Relaxed structures from a DFT study of these cases:
- an O vacancy with added F near the interface of amorphous HfO2 on amorphous InGaZnO4
- an O vacancy near the interface of amorphous HfO2 on amorphous InGaZnO4

They can include metastable forms and reference structures, such as a clean host or a free molecule. Learned potentials proposed many of the starting structures, and made any amorphous part.

A periodic cell (Ga20Hf40In20O159Zn20, charge +1, net moment 1 μB), relaxed in r2SCAN:
259
Lattice="11 0 0 0 11 0 0 0 26.3517" pbc="T T T"
O 7.864 1.058 0.039
O 6.051 8.423 0.076
In 1.704 9.36 0.22
O 4.353 5.745 0.441
O 5.163 0.117 0.469
Ga 0.867 4.373 0.724
O 3.422 8.313 0.675
In 9.509 2.198 0.889
O 10.379 5.643 0.893
Zn 5.231 2.053 0.996
O 0.197 8.016 1.113
O 7.618 9.804 1.523
Zn 6.988 7.559 1.583
O 7.183 5.478 1.674
In 4.831 9.611 1.831
In 1.893 1.086 1.93
In 9.695 9.62 1.86
O 0.752 10.34 1.855
O 0.764 2.885 1.996
O 1.837 5.406 1.995
Zn 7.262 0.626 2.065
O 3.672 2.199 2.214
Ga 8.991 5.555 2.245
In 3.624 6.65 2.207
O 8.791 7.504 2.308
O 6.631 2.467 2.35
Ga 0.641 6.816 2.463
O 9.253 0.889 2.633
O 9.226 3.704 2.644
Zn 6.17 4.258 2.845
O 5.358 7.79 2.769
Zn 2.962 3.825 2.902
O 3.21 10.491 2.857
O 1.977 7.864 3.141
O 5.859 10.905 3.412
O 4.52 4.947 3.475
O 10.46 5.977 3.646
Ga 1.619 9.656 3.585
Zn 4.247 0.988 3.733
Zn 8.139 2.501 3.845
In 0.115 3.899 3.792
O 10.343 9.349 3.931
O 1.242 0.671 4.1
O 7.672 6.021 4.502
In 9.13 7.656 4.513
In 10.21 0.44 4.593
O 2.013 4.035 4.594
In 5.798 7.205 4.725
Ga 6.852 10.419 4.854
O 3.687 6.881 4.989
O 7.289 8.684 4.994
O 6.796 3.276 5.081
O 8.195 0.709 5.231
O 10.204 2.684 5.188
O 3.769 1.775 5.423
O 2.083 9.491 5.456
In 3.649 4.86 5.567
Ga 7.285 4.85 5.872
In 2.044 0.677 6.095
Zn 5.462 2.189 6.109
Ga 3.029 8.081 6.168
O 5.657 5.638 6.32
O 6.024 0.138 6.356
O 9.943 7.593 6.462
O 10.993 10.827 6.506
O 4.774 8.555 6.748
Zn 0.409 8.883 6.741
Ga 10.632 3.127 6.929
Ga 7.797 1.027 7.089
O 0.137 4.838 7.338
O 8.383 4.936 7.348
O 1.841 7.527 7.446
Ga 9.805 6.137 7.53
Ga 4.923 10.218 7.514
O 1.014 2.005 7.619
O 3.273 4.554 7.604
Zn 5.626 7.038 7.688
O 3.197 10.837 7.749
O 6.494 2.25 7.774
O 9.219 2.217 7.764
Zn 1.752 5.704 8.114
O 8.542 10.679 8.11
In 10.475 0.501 8.469
O 7.268 7.327 8.654
O 0.669 9.646 8.839
In 7.778 3.541 8.929
Zn 2.126 2.477 9.062
O 5.813 10.471 9.085
Ga 4.269 4.628 9.229
O 4.562 6.58 9.229
In 7.617 9.246 9.223
O 10.402 6.686 9.263
Ga 2.445 10.114 9.289
Zn 5.576 1.483 9.489
O 3.973 2.761 9.565
O 6.111 4.566 9.869
Ga 0.011 8.335 9.96
O 2.509 5.515 10.14
O 3.69 9.036 10.11
O 9.355 3.988 10.2
O 2.065 0.561 10.32
O 7.303 2.055 10.424
O 10.178 1.036 10.502
In 6.396 6.621 10.499
Ga 3.269 7.234 10.539
O 9.37 8.985 10.509
Ga 9.742 5.691 10.697
O 1.436 3.017 10.861
O 1.454 7.965 11.064
O 6.626 8.854 11.114
Ga 5.039 9.923 11.158
O 5.001 0.771 11.278
In 8.329 0.473 11.39
O 8.248 6.341 11.522
In 3.305 1.892 11.567
Zn 0.703 0.272 11.672
In 10.473 2.969 11.652
Ga 1.888 4.655 11.739
O 0.049 5.156 11.87
O 4.672 6.765 11.886
Zn 6.66 2.964 11.979
O 3.579 3.925 12.191
In 8.719 8.292 12.399
O 0.034 9.741 12.604
Ga 4.614 5.222 12.862
Ga 1.028 8.149 12.932
O 4.475 9.52 12.887
O 7.341 1.397 13.023
O 10.636 1.49 13.11
O 2.423 0.902 13.221
O 6.262 4.378 13.172
O 2.038 6.474 13.308
O 10.399 7.295 13.331
O 1.198 3.777 13.566
Zn 7.85 5.699 13.696
Zn 5.625 8.261 13.674
O 7.361 7.599 13.757
O 9.381 4.475 13.988
Zn 10.148 10.672 13.971
Hf 0.157 5.531 14.107
Zn 3.254 10.278 14.112
Hf 1.261 2.016 14.467
O 1.862 8.729 14.579
O 4.293 5.491 14.681
Hf 7.039 1.034 14.913
Hf 2.982 7.074 15.215
O 8.684 10.859 15.205
O 5.342 2.245 15.255
O 4.73 8.119 15.423
O 0.415 0.191 15.47
Hf 5.609 4.225 15.49
O 7.304 5.159 15.643
O 1.624 5.618 15.789
O 5.77 10.742 15.794
O 2.647 2.441 15.916
O 8.174 2.365 15.851
O 10.879 2.694 15.901
O 10.173 5.957 15.906
O 3.044 10.668 16.001
Hf 9.132 4.239 16.158
Hf 9.754 1.091 16.514
Hf 4.279 1.109 16.673
Hf 1.242 9.672 16.674
O 7.478 7.762 16.917
Hf 5.896 9.008 16.974
O 2.349 7.828 17.08
O 10.729 8.21 17.106
O 5.323 4.384 17.402
Hf 0.554 6.371 17.41
Hf 1.643 3.263 17.534
O 10.82 4.28 17.646
O 10.159 10.546 17.753
O 5.795 1.518 18.016
O 8.258 4.597 17.968
O 5.085 7.491 18.08
Hf 8.937 8.662 18.119
Hf 6.746 6.072 18.176
O 9.236 1.913 18.298
O 3.369 2.241 18.318
O 7.398 10.025 18.251
O 4.742 10.108 18.409
O 1.987 10.258 18.37
O 2.055 5.085 18.54
O 0.887 1.907 18.728
Hf 3.455 8.503 19.028
Hf 5.163 3.229 19.183
Hf 9.751 3.713 19.293
O 10.547 6.129 19.303
O 8.092 7.152 19.268
Hf 9.818 0.394 19.646
Hf 6.233 0.257 19.665
Hf 2.509 0.795 19.749
O 1.617 7.744 19.673
O 5.811 5.279 19.761
O 9.959 9.067 19.894
O 6.786 2.498 20.176
O 4.515 1.27 20.383
Hf 1.341 5.741 20.352
O 8.102 0.039 20.637
O 8.602 4.729 20.552
O 2.949 9.91 20.604
O 0.552 0.164 20.693
O 0.351 4.034 20.715
O 4.206 7.617 20.685
O 9.68 2.148 20.773
O 4.105 3.835 20.802
Hf 9.228 6.621 20.946
Hf 0.751 9.088 21.045
O 2.233 2.023 21.385
O 5.953 9.952 21.408
Hf 4.635 5.733 21.596
O 0.121 7.041 21.736
Hf 7.449 3.563 21.754
O 7.904 7.837 21.846
Hf 0.349 2.267 21.899
O 2.498 5.919 21.974
Hf 4.084 2.341 22.332
O 6.479 5.236 22.309
Hf 4.158 9.224 22.264
Hf 7.879 9.793 22.314
O 10.055 9.582 22.522
O 2.06 8.678 22.595
O 3.988 0.228 22.836
O 6.112 2.421 22.884
O 8.928 5.664 22.871
O 5.071 7.415 23.099
O 4.126 4.305 23.217
O 8.661 2.94 23.252
Hf 1.508 6.957 23.45
O 0.591 0.841 23.461
O 0.371 3.428 23.534
Hf 7.221 6.765 23.571
O 8.486 0.162 23.928
O 7.249 8.812 24.063
O 3.234 2.131 24.294
Hf 10.356 10.446 24.347
Hf 9.667 4.437 24.357
O 3.923 9.282 24.514
O 6.09 0.323 24.566
Hf 7.28 2.009 24.581
O 0.061 6.044 24.599
O 2.93 6.352 24.696
Hf 4.096 0.258 24.868
O 5.866 5.862 24.89
O 0.581 8.656 24.871
Hf 1.178 2.076 25.022
Hf 3.99 4.369 25.185
O 8.458 6.38 25.27
Hf 4.548 7.438 25.332
O 8.229 3.611 25.631
O 5.556 3.083 25.724
Hf 7.246 10.039 25.77
O 10.754 0.821 25.908
O 10.73 3.369 25.938
Hf 10.134 7.309 25.867
O 9.27 9.284 25.876
O 2.247 3.71 26.013
O 2.358 0.426 26.12
Zn 6.866 4.876 26.228

A periodic cell (Ga20Hf40In20O159Zn20), relaxed in r2SCAN:
259
Lattice="11 0 0 0 11 0 0 0 26.3517" pbc="T T T"
O 7.861 1.054 0.06
O 6.043 8.403 0.107
In 1.716 9.325 0.23
O 4.363 5.713 0.44
O 5.176 0.092 0.466
Ga 0.864 4.345 0.725
O 3.43 8.278 0.673
In 9.528 2.165 0.898
O 10.375 5.606 0.894
Zn 5.244 2.027 0.999
O 0.206 7.974 1.125
O 7.62 9.783 1.537
Zn 6.982 7.516 1.595
O 7.181 5.44 1.682
In 4.846 9.576 1.825
In 1.893 1.053 1.918
In 9.698 9.582 1.866
O 0.759 10.302 1.858
O 0.752 2.848 1.99
O 1.839 5.372 1.998
Zn 7.275 0.607 2.078
O 3.669 2.168 2.203
Ga 8.991 5.519 2.245
In 3.633 6.612 2.205
O 8.789 7.466 2.308
O 6.625 2.434 2.371
Ga 0.65 6.784 2.478
O 9.272 0.846 2.631
O 9.222 3.669 2.652
O 5.356 7.754 2.785
O 3.22 10.46 2.844
Zn 2.97 3.792 2.907
Zn 6.182 4.226 2.878
O 1.991 7.832 3.142
O 5.856 10.87 3.404
O 4.52 4.911 3.481
O 10.461 5.94 3.647
Ga 1.64 9.625 3.585
Zn 4.251 0.961 3.725
In 0.114 3.861 3.797
Zn 8.149 2.463 3.869
O 10.337 9.303 3.932
O 1.25 0.627 4.095
O 7.66 5.983 4.506
In 9.123 7.613 4.52
In 10.215 0.391 4.592
O 2.011 3.994 4.59
In 5.785 7.17 4.746
Ga 6.851 10.381 4.842
O 3.675 6.828 4.996
O 7.286 8.646 4.986
O 6.787 3.243 5.083
O 8.19 0.677 5.211
O 10.202 2.628 5.177
O 3.768 1.755 5.411
O 2.092 9.447 5.453
In 3.64 4.811 5.588
Ga 7.278 4.814 5.88
In 2.049 0.636 6.091
Zn 5.458 2.147 6.119
Ga 3.025 8.032 6.176
O 6.016 0.1 6.337
O 5.649 5.595 6.33
O 9.945 7.531 6.461
O 10.996 10.777 6.496
O 4.781 8.502 6.74
Zn 0.403 8.832 6.739
Ga 10.637 3.062 6.924
Ga 7.796 0.968 7.08
O 0.144 4.778 7.286
O 8.385 4.875 7.343
O 1.837 7.465 7.443
Ga 9.811 6.072 7.533
Ga 4.94 10.167 7.51
O 1.022 1.947 7.608
O 3.266 4.49 7.622
Zn 5.633 6.997 7.707
O 3.216 10.803 7.723
O 6.502 2.195 7.777
O 9.219 2.158 7.755
O 8.543 10.583 8.033
Zn 1.734 5.641 8.136
In 10.446 0.426 8.467
O 7.291 7.269 8.635
O 0.685 9.595 8.814
In 7.778 3.484 8.93
Zn 2.161 2.39 9.044
O 5.845 10.423 9.065
O 4.572 6.498 9.237
O 10.486 6.58 9.243
In 7.658 9.19 9.242
Ga 4.265 4.568 9.259
Ga 2.45 10.067 9.251
Zn 5.647 1.427 9.52
O 4.004 2.693 9.561
O 6.121 4.497 9.929
Ga 0.061 8.249 9.928
O 3.702 8.96 9.998
O 2.503 5.455 10.146
O 9.344 4.024 10.155
O 2.121 0.512 10.302
O 9.417 8.839 10.438
O 10.15 0.978 10.473
O 7.356 2.023 10.468
In 6.414 6.57 10.5
Ga 3.265 7.184 10.536
Ga 9.737 5.712 10.731
O 1.442 2.943 10.833
O 1.489 7.922 11.061
O 6.547 8.721 11.051
Ga 5.015 9.848 11.081
O 5.052 0.685 11.269
In 10.435 2.888 11.499
Zn 0.69 0.265 11.582
In 8.237 0.373 11.577
In 3.372 1.832 11.555
O 8.252 6.36 11.557
Ga 1.871 4.553 11.724
O 0.04 5.1 11.871
O 4.648 6.732 11.895
Zn 6.733 3.074 11.958
O 3.611 3.888 12.143
In 8.694 8.441 12.406
O 0.138 9.777 12.603
O 4.344 9.442 12.782
Ga 4.589 5.195 12.878
Ga 1.038 8.177 12.942
O 10.711 1.544 13.069
O 7.341 1.592 13.114
O 6.278 4.451 13.205
O 2.525 0.946 13.252
O 10.393 7.314 13.278
O 2.023 6.54 13.369
Zn 5.567 8.197 13.48
O 1.284 3.855 13.565
Zn 7.867 5.792 13.689
O 7.329 7.657 13.746
Zn 10.189 10.733 13.927
O 9.357 4.543 14.034
Hf 0.144 5.56 14.09
Zn 3.253 10.267 14.093
Hf 1.308 2.068 14.417
O 1.825 8.758 14.649
O 4.261 5.477 14.694
Hf 7.122 1.107 14.97
Hf 2.938 7.061 15.223
O 8.782 10.944 15.236
O 5.404 2.305 15.269
O 4.694 8.119 15.292
O 0.504 0.247 15.434
Hf 5.651 4.284 15.484
O 7.305 5.292 15.722
O 1.632 5.587 15.834
O 5.838 10.784 15.813
O 8.244 2.44 15.904
O 2.697 2.477 15.888
O 10.959 2.752 15.889
O 10.201 6.036 15.909
O 3.154 10.666 15.995
Hf 9.144 4.317 16.177
Hf 9.872 1.14 16.534
Hf 4.299 1.192 16.628
Hf 1.264 9.73 16.68
Hf 5.753 8.96 16.795
O 7.457 8.019 16.947
O 2.346 7.848 17.095
O 10.752 8.261 17.135
O 5.338 4.366 17.4
Hf 0.57 6.416 17.428
Hf 1.678 3.345 17.482
O 10.829 4.33 17.635
O 10.416 10.618 17.766
O 5.02 7.398 17.949
O 5.774 1.484 18.035
O 8.27 4.636 17.991
Hf 8.996 8.748 18.142
Hf 6.731 6.098 18.174
O 9.29 1.958 18.301
O 3.397 2.292 18.294
O 2.18 10.302 18.33
O 5.002 9.943 18.501
O 7.898 10.404 18.519
O 2.067 5.133 18.558
O 0.954 2.009 18.707
Hf 3.48 8.5 19.022
Hf 5.17 3.224 19.167
O 8.095 7.195 19.225
Hf 9.783 3.759 19.294
O 10.554 6.137 19.311
Hf 9.643 0.405 19.636
Hf 6.261 0.258 19.73
Hf 2.486 0.844 19.72
O 5.821 5.302 19.745
O 1.616 7.779 19.682
O 9.95 9.02 19.95
O 6.793 2.497 20.163
O 4.505 1.269 20.38
Hf 1.345 5.763 20.367
O 0.488 0.182 20.623
O 8.608 4.76 20.556
O 2.936 9.927 20.613
O 0.367 4.047 20.736
O 4.218 7.608 20.664
O 9.646 2.191 20.764
O 4.125 3.832 20.8
O 8.065 0.161 20.896
Hf 9.23 6.661 20.926
Hf 0.753 9.129 21.051
O 2.225 2.016 21.407
O 5.946 9.92 21.433
Hf 4.651 5.724 21.597
Hf 7.493 3.53 21.739
O 0.126 7.037 21.748
Hf 0.329 2.251 21.882
O 7.89 7.828 21.86
O 2.516 5.93 21.981
Hf 4.09 2.333 22.326
O 6.493 5.2 22.302
Hf 4.15 9.221 22.255
Hf 7.868 9.78 22.383
O 2.052 8.685 22.607
O 10.05 9.559 22.562
O 3.993 0.221 22.84
O 6.127 2.413 22.881
O 8.941 5.653 22.875
O 5.067 7.389 23.088
O 4.128 4.293 23.216
O 8.683 2.903 23.258
O 0.579 0.821 23.454
O 0.377 3.405 23.53
Hf 1.508 6.957 23.451
Hf 7.232 6.728 23.566
O 8.491 0.122 24.004
O 7.234 8.768 24.112
O 3.24 2.12 24.3
Hf 9.671 4.422 24.354
Hf 10.372 10.419 24.372
O 3.939 9.266 24.511
O 6.1 0.305 24.563
Hf 7.287 1.993 24.582
O 0.072 6.024 24.607
O 2.932 6.344 24.703
Hf 4.104 0.242 24.868
O 5.871 5.843 24.887
O 0.589 8.632 24.887
Hf 1.18 2.062 25.007
Hf 3.988 4.348 25.183
O 8.464 6.353 25.276
Hf 4.56 7.421 25.32
O 8.223 3.603 25.619
O 5.556 3.064 25.727
Hf 7.251 10.025 25.791
O 10.774 0.803 25.922
O 10.729 3.346 25.933
Hf 10.137 7.278 25.878
O 9.281 9.256 25.907
O 2.244 3.692 26.011
O 2.367 0.394 26.116
Zn 6.853 4.846 26.235

A periodic cell (Ga20Hf40In20O159Zn20, charge +2), relaxed in r2SCAN:
259
Lattice="11 0 0 0 11 0 0 0 26.3517" pbc="T T T"
O 7.912 1.065 0.049
O 6.097 8.39 0.063
In 1.759 9.331 0.231
O 4.405 5.698 0.444
O 5.225 0.079 0.455
Ga 0.861 4.353 0.715
O 3.482 8.287 0.673
O 10.344 5.564 0.812
In 9.568 2.149 0.934
Zn 5.295 2.013 1.021
O 0.269 7.947 1.123
O 7.625 9.793 1.524
Zn 7.035 7.517 1.556
O 7.205 5.434 1.713
In 4.919 9.591 1.848
In 1.922 1.068 1.929
In 9.73 9.598 1.857
O 0.813 10.291 1.858
O 0.763 2.858 1.98
O 1.867 5.403 1.951
Zn 7.325 0.595 2.144
O 3.702 2.191 2.19
Ga 9.03 5.505 2.22
In 3.682 6.636 2.195
O 8.84 7.471 2.251
O 6.65 2.408 2.428
Ga 0.72 6.808 2.508
O 9.334 0.779 2.606
O 9.243 3.649 2.666
O 5.426 7.756 2.743
O 3.277 10.497 2.809
Zn 3.001 3.822 2.857
Zn 6.249 4.215 2.955
O 2.058 7.846 3.174
O 4.559 4.944 3.48
O 5.893 10.86 3.465
O 10.496 5.936 3.602
Ga 1.731 9.655 3.577
Zn 4.306 0.993 3.717
In 0.141 3.857 3.809
O 10.387 9.288 3.917
Zn 8.181 2.494 3.952
O 1.283 0.646 4.089
O 2.051 4.061 4.532
O 7.75 5.979 4.508
In 9.174 7.623 4.487
In 10.241 0.365 4.574
In 5.909 7.184 4.694
Ga 6.863 10.402 4.936
O 3.829 6.962 4.984
O 7.35 8.674 4.997
O 6.786 3.345 5.106
O 8.198 0.739 5.211
O 10.179 2.596 5.151
O 3.816 1.776 5.405
O 2.275 9.54 5.428
In 3.676 4.937 5.499
Ga 7.33 4.883 5.947
In 2.143 0.633 6.085
Zn 5.479 2.217 6.139
Ga 3.196 8.145 6.194
O 6.046 0.158 6.438
O 5.775 5.777 6.401
O 10.007 7.513 6.415
O 0.084 10.695 6.431
Zn 0.501 8.777 6.65
Ga 10.631 3.001 6.893
O 4.858 8.652 6.898
Ga 7.789 0.996 7.109
O 0.222 4.707 7.083
O 1.903 7.488 7.296
O 8.446 4.936 7.416
Ga 9.964 6.024 7.437
O 3.301 4.596 7.486
O 1 1.881 7.565
Ga 5.02 10.28 7.717
O 6.549 2.289 7.798
Zn 5.843 7.197 7.751
O 8.541 10.458 7.773
O 9.261 2.134 7.853
O 3.29 10.945 7.864
Zn 1.726 5.699 8.007
In 10.471 0.293 8.335
O 0.826 9.53 8.811
Zn 2.042 2.51 8.984
In 7.871 3.53 9.021
O 7.28 7.58 8.983
Ga 4.257 4.715 9.091
O 10.805 6.443 9.089
O 4.662 6.685 9.22
O 5.927 10.649 9.291
Ga 2.505 10.205 9.382
Zn 5.512 1.725 9.475
O 3.839 2.871 9.532
In 7.999 9.447 9.468
O 6.07 4.534 9.68
Ga 0.329 8.109 9.848
O 2.594 5.652 9.927
O 3.855 9.234 10.211
O 9.702 10.916 10.228
O 1.827 0.612 10.334
O 9.258 4.287 10.367
O 7.304 2.128 10.532
In 6.41 6.43 10.516
Ga 3.456 7.376 10.542
O 9.62 8.053 10.57
O 1.181 3.142 10.72
Ga 9.675 6.067 10.701
O 1.684 7.969 11.112
Ga 5.281 10.287 11.173
Ga 1.799 4.802 11.328
O 4.838 1.139 11.36
O 7.293 9.82 11.449
Zn 0.357 0.162 11.556
In 2.944 2.008 11.582
In 8.399 0.731 11.65
O 0.136 5.48 11.836
O 8.072 6.388 11.782
O 4.74 6.755 11.905
In 10.333 3.403 11.99
Zn 6.113 2.578 12.051
O 3.3 4.049 12.15
O 10.194 1.451 12.571
In 9.045 8.561 12.556
O 10.906 9.633 12.561
Ga 4.418 5.23 12.925
O 4.709 9.746 12.862
Ga 1.059 8.203 12.958
O 7.045 1.212 13.145
O 6.012 4.184 13.105
O 2.177 0.909 13.216
Zn 7.73 5.215 13.277
O 2.131 6.498 13.383
O 0.926 3.611 13.597
O 10.482 7.319 13.571
O 9.441 4.455 13.779
Zn 5.845 8.605 13.819
Zn 3.247 10.364 13.939
O 7.667 8.247 14.011
Hf 0.315 5.551 14.096
O 1.99 8.771 14.525
Hf 0.979 1.854 14.565
O 4.315 5.431 14.766
Hf 6.744 1.094 15.039
Hf 3.08 7.084 15.216
O 7.357 5.407 15.281
Zn 8.491 7.149 15.34
O 4.943 2.23 15.387
O 4.839 8.108 15.408
O 10.222 2.494 15.525
Hf 5.752 4.133 15.497
O 0.255 0.122 15.617
O 8.231 10.974 15.646
O 7.475 2.856 15.652
O 1.586 5.707 15.77
O 10.05 6.002 15.827
O 2.939 10.729 15.832
O 5.537 10.717 15.867
O 2.172 2.41 16.049
Hf 9.059 4.154 15.991
Hf 9.634 0.869 16.571
Hf 1.336 9.673 16.58
Hf 4.129 1.004 16.812
O 7.58 7.802 16.923
Hf 5.906 9.059 17.029
O 2.379 7.847 17.073
O 10.685 8.252 17.118
O 10.862 4.202 17.399
O 5.466 4.398 17.411
Hf 0.531 6.412 17.383
Hf 1.684 3.317 17.761
O 8.276 4.72 17.787
O 5.783 1.477 18.044
O 5.114 7.507 18.084
O 9.992 10.543 18.061
O 9.199 2.058 18.217
Hf 6.687 6.074 18.286
Hf 8.951 8.706 18.304
O 2.002 10.425 18.263
O 3.359 2.251 18.394
O 7.277 9.937 18.389
O 4.646 10.118 18.363
O 2.059 5.202 18.529
O 0.793 1.989 18.92
Hf 3.436 8.502 19.047
Hf 5.204 3.204 19.21
Hf 9.748 3.895 19.179
O 10.514 6.031 19.197
O 7.985 7.181 19.328
O 1.567 7.788 19.642
Hf 6.256 0.269 19.732
Hf 9.818 0.716 19.708
Hf 2.467 0.782 19.84
O 5.746 5.271 19.796
O 9.941 8.643 20.063
O 6.805 2.485 20.21
O 4.508 1.241 20.413
O 8.492 4.816 20.391
Hf 1.364 5.822 20.38
O 8.189 0.045 20.649
O 2.922 9.904 20.593
O 0.491 0.128 20.69
O 0.381 4.112 20.659
O 4.188 7.608 20.676
O 9.585 2.414 20.823
O 4.106 3.793 20.809
Hf 9.234 6.667 20.925
Hf 0.689 9.079 21.118
O 5.991 9.948 21.421
O 2.216 2.026 21.465
Hf 4.654 5.694 21.635
Hf 7.624 3.564 21.78
O 0.157 6.965 21.757
O 7.932 7.815 21.902
Hf 0.348 2.438 21.953
O 2.529 5.896 21.986
Hf 4.141 2.329 22.348
O 6.508 5.197 22.302
Hf 4.165 9.2 22.277
Hf 7.904 9.775 22.362
O 2.074 8.651 22.595
O 10.094 9.541 22.557
O 4.006 0.203 22.837
O 8.932 5.516 22.791
O 6.199 2.449 22.871
O 5.088 7.388 23.083
O 4.159 4.285 23.224
O 8.769 2.887 23.329
O 0.53 0.911 23.45
Hf 1.54 6.927 23.48
O 0.473 3.534 23.556
Hf 7.24 6.716 23.565
O 8.516 0.119 23.952
O 7.251 8.797 24.074
O 3.284 2.119 24.307
Hf 9.663 4.474 24.435
Hf 10.386 10.448 24.385
O 3.963 9.256 24.499
O 6.124 0.34 24.558
Hf 7.317 2.028 24.61
O 0.086 6.056 24.61
O 2.965 6.321 24.711
Hf 4.136 0.238 24.875
O 5.896 5.845 24.891
O 0.618 8.651 24.889
Hf 1.216 2.046 25.029
Hf 3.992 4.34 25.195
O 8.523 6.366 25.188
Hf 4.593 7.419 25.335
O 8.199 3.656 25.648
O 5.568 3.067 25.751
Hf 7.263 10.045 25.782
O 10.828 0.761 25.941
O 10.732 3.295 25.918
Hf 10.164 7.312 25.889
O 9.298 9.273 25.901
O 2.248 3.694 26.012
O 2.404 0.409 26.108
Zn 6.775 4.82 26.298
